Relaxed structures: C2/m Gd3BiO3(100) on Pm-3m PbTiO3(100)

1 cell of Gd3BiO3(100) on 3 of PbTiO3(100), with [010] along [010]; the film is strained by −0.1% and −0.1% in the plane and +0.0% along its normal. The learned potential PET-MAD placed the film on the substrate, for up to three pairs of terminations. DFT then relaxed up to 6 Å on each side of the interface, with the rest of the substrate held and the rest of the film rigid, and the same atoms of each slab alone.

The strained slab of C2/m Gd3BiO3(100) alone (8 Bi, 24 Gd and 24 O atoms), relaxed in r2SCAN+rVV10:
56
Lattice="3.9296 0 0 0 11.7887 0 0 0 34.56" pbc="T T F"
O 3.921 8.133 6.527
Bi 1.957 1.37 6.937
Gd 3.921 10.352 7.203
Gd 3.921 3.867 7.268
Gd 1.956 7.443 7.351
O 1.956 5.064 7.54
O 1.956 9.606 7.935
O 3.921 10.943 9.342
O 3.921 3.682 9.496
Gd 3.921 1.334 9.686
Gd 1.957 4.833 9.96
Bi 3.922 7.334 10.092
Gd 1.956 10.14 10.148
O 1.956 0.921 10.757
O 1.958 4.741 12.237
Gd 1.957 7.138 12.877
Bi 3.919 10.095 12.852
Gd 1.958 0.896 12.979
Gd 3.922 4.285 13.302
O 3.921 1.968 13.351
O 3.923 6.424 13.714
O 1.957 7.843 15.059
O 1.959 0.509 15.41
Gd 1.956 9.981 15.465
Gd 3.921 1.582 15.788
Bi 1.959 4.176 15.912
Gd 3.921 7.127 15.895
O 3.922 9.532 16.531
O 3.923 1.585 18.031
Bi 1.954 6.939 18.646
Gd 3.922 3.981 18.67
Gd 3.923 9.529 18.773
Gd 1.957 1.129 19.096
O 1.956 10.601 19.145
O 1.958 3.268 19.507
O 3.922 4.686 20.853
O 3.923 9.142 21.203
Gd 3.921 6.824 21.258
Gd 1.957 10.215 21.581
Bi 3.924 1.02 21.706
Gd 1.956 3.971 21.689
O 1.957 6.376 22.324
O 1.958 10.198 23.817
Gd 1.957 0.901 24.391
Bi 3.92 3.778 24.399
Gd 1.956 6.284 24.544
Gd 3.92 9.774 24.889
O 3.92 7.426 25.029
O 3.923 0.146 25.191
O 1.956 1.504 26.579
O 1.957 6.021 26.938
Gd 1.958 3.669 27.091
Gd 3.92 7.151 27.238
Gd 3.921 0.844 27.285
Bi 1.956 9.714 27.702
O 3.923 3.032 27.901

The interface (8 Bi, 24 Gd, 69 O, 15 Pb and 15 Ti atoms), relaxed in r2SCAN+rVV10:
131
Lattice="3.9296 0 0 0 11.7887 0 0 0 56" pbc="T T F"
O 2.028 0.051 7.303
O 0.057 2.022 7.299
O 2.028 3.98 7.303
O 0.057 5.951 7.299
O 2.028 7.91 7.303
O 0.057 9.881 7.299
Ti 1.885 1.895 7.443
Ti 1.885 5.824 7.443
Ti 1.885 9.754 7.443
Pb 3.807 3.828 9.134
Pb 3.807 7.758 9.134
Pb 3.807 11.688 9.134
O 2.018 2.011 9.267
O 2.018 5.941 9.267
O 2.018 9.871 9.267
O 2.021 0.035 11.267
Ti 1.895 1.903 11.288
O 0.043 2.012 11.266
O 2.021 3.965 11.267
Ti 1.895 5.833 11.288
O 0.043 5.941 11.266
O 2.021 7.894 11.267
Ti 1.895 9.762 11.288
O 0.043 9.871 11.266
Pb 0 0 13.208
O 1.965 1.965 13.208
Pb 0 3.93 13.208
O 1.965 5.894 13.208
Pb 0 7.859 13.208
O 1.965 9.824 13.208
O 1.965 0 15.173
O 0 1.965 15.173
Ti 1.965 1.965 15.173
O 1.965 3.93 15.173
O 0 5.894 15.173
Ti 1.965 5.894 15.173
O 1.965 7.859 15.173
O 0 9.824 15.173
Ti 1.965 9.824 15.173
Pb 0 0 17.138
O 1.965 1.965 17.138
Pb 0 3.93 17.138
O 1.965 5.894 17.138
Pb 0 7.859 17.138
O 1.965 9.824 17.138
O 1.965 0 19.102
O 0 1.965 19.102
Ti 1.965 1.965 19.102
O 1.965 3.93 19.102
O 0 5.894 19.102
Ti 1.965 5.894 19.102
O 1.965 7.859 19.102
O 0 9.824 19.102
Ti 1.965 9.824 19.102
Pb 0.006 4.216 21.048
O 1.936 9.884 21.01
Pb 0.034 11.637 20.972
O 1.948 5.747 21.097
Pb 0.091 7.886 21.114
O 1.961 2.058 21.169
Ti 1.974 1.945 22.936
O 1.957 7.815 22.864
O 3.926 9.814 22.877
O 1.958 0.053 23.033
Ti 2.01 9.901 23.046
O 3.927 5.723 23.22
O 0 1.997 23.386
Ti 1.976 6.049 23.373
O 1.964 3.84 23.537
O 1.955 9.671 24.831
Pb 0.003 3.92 24.882
Pb 0.033 0.044 25.104
Pb 0.026 8.239 25.089
O 1.96 6.265 25.198
O 1.971 1.151 25.956
O 1.981 4.225 27.436
Gd 1.98 6.455 27.775
Bi 0.016 9.563 27.888
Gd 1.982 0.401 27.994
Gd 0.017 3.638 28.327
O 0.017 1.35 28.549
O 0.016 5.882 28.606
O 1.98 7.222 30.014
Gd 1.981 9.388 30.519
O 1.982 11.692 30.487
Gd 0.017 1.005 30.843
Gd 0.016 6.449 30.844
Bi 1.982 3.605 30.973
O 0.016 8.941 31.573
O 0.018 1.016 33.08
Gd 0.017 3.413 33.719
Bi 1.979 6.37 33.695
Gd 0.018 8.96 33.822
Gd 1.982 0.56 34.145
O 1.981 10.033 34.194
O 1.983 2.7 34.556
O 0.017 4.118 35.902
Gd 0.017 6.256 36.307
O 0.019 8.573 36.252
Gd 1.982 9.646 36.63
Gd 1.981 3.402 36.738
Bi 0.019 0.451 36.755
O 1.982 5.807 37.373
O 1.983 9.649 38.873
Gd 1.982 0.257 39.513
Bi 0.015 3.214 39.488
Gd 1.983 5.804 39.615
Gd 0.017 9.193 39.938
O 0.017 6.876 39.987
O 0.019 11.332 40.35
O 1.982 0.962 41.695
O 1.984 5.417 42.046
Gd 1.982 3.1 42.101
Gd 0.017 6.49 42.424
Gd 0.016 0.246 42.531
Bi 1.984 9.084 42.548
O 0.017 2.651 43.167
O 0.018 6.473 44.66
Bi 1.981 0.053 45.242
Gd 0.017 8.965 45.234
Gd 0.017 2.56 45.387
Gd 1.98 6.049 45.731
O 1.981 3.701 45.872
O 1.983 8.21 46.033
O 0.017 9.568 47.421
O 0.017 2.296 47.781
Gd 0.018 11.733 47.934
Gd 1.981 3.427 48.081
Gd 1.981 8.908 48.127
Bi 0.017 5.989 48.545
O 1.984 11.096 48.743
